Relaxed crystal structures

GdFe3(BO3)4 (R32), relaxed in r2SCAN+U:
{"group": "R32", "cell": {"a": 9.584, "c": 7.591}, "sites": [["Gd", "3a", 0, 0, 0], ["Fe", "9d", 0.5497, 0, 0], ["B", "3b", 0, 0, 0.5], ["B", "9e", 0.4479, 0, 0.5], ["O", "9e", 0.5912, 0, 0.5], ["O", "9e", 0.8565, 0, 0.5], ["O", "18f", 0.0246, 0.212, 0.1823]]}

LiFeO2 (P43212), relaxed in r2SCAN+U:
{"group": "P4_32_12", "cell": {"a": 5.375, "c": 6.379}, "sites": [["Li", "4a", 0.1835, 0.1835, 0], ["Fe", "4a", 0.8282, 0.8282, 0], ["O", "8b", 0.1766, 0.8034, 0.0107]]}

FeScO2(OH)2 (Cc), relaxed in r2SCAN+U:
{"group": "Cc", "cell": {"a": 6.204, "b": 9.083, "c": 5.939, "beta": 121.43}, "sites": [["Fe", "4a", 0, 0.1066, 0], ["Sc", "4a", 0.499, 0.1116, 0.0021], ["O", "4a", 0.1836, 0.2479, 0.3516], ["O", "4a", 0.6734, 0.2467, 0.3625], ["O", "4a", 0.3187, 0.0046, 0.651], ["O", "4a", 0.8377, 0.003, 0.6603], ["H", "4a", 0.2438, 0.1608, 0.4705], ["H", "4a", 0.7347, 0.1616, 0.486]]}

FeAlO2(OH)2 (Cc), relaxed in r2SCAN+U:
{"group": "Cc", "cell": {"a": 5.876, "b": 8.657, "c": 5.668, "beta": 121.19}, "sites": [["Fe", "4a", 0, 0.109, 0], ["Al", "4a", 0.4997, 0.1121, -0.005], ["O", "4a", 0.1688, 0.2498, 0.3588], ["O", "4a", 0.6879, 0.2495, 0.3462], ["O", "4a", 0.3439, 0.0006, 0.6606], ["O", "4a", 0.8159, 0.0025, 0.6494], ["H", "4a", 0.2394, 0.157, 0.4829], ["H", "4a", 0.7427, 0.1579, 0.4731]]}

LuFeO2(OH)2 (Cc), relaxed in r2SCAN+U:
{"group": "Cc", "cell": {"a": 6.409, "b": 9.225, "c": 6.106, "beta": 121.4}, "sites": [["Fe", "4a", 0, 0.1021, 0], ["Lu", "4a", 0.4982, 0.1145, 0.0039], ["O", "4a", 0.1878, 0.248, 0.3488], ["O", "4a", 0.6655, 0.2455, 0.3738], ["O", "4a", 0.303, 0.0074, 0.6425], ["O", "4a", 0.8448, 0.0036, 0.6638], ["H", "4a", 0.2444, 0.1613, 0.4618], ["H", "4a", 0.7269, 0.1633, 0.4966]]}
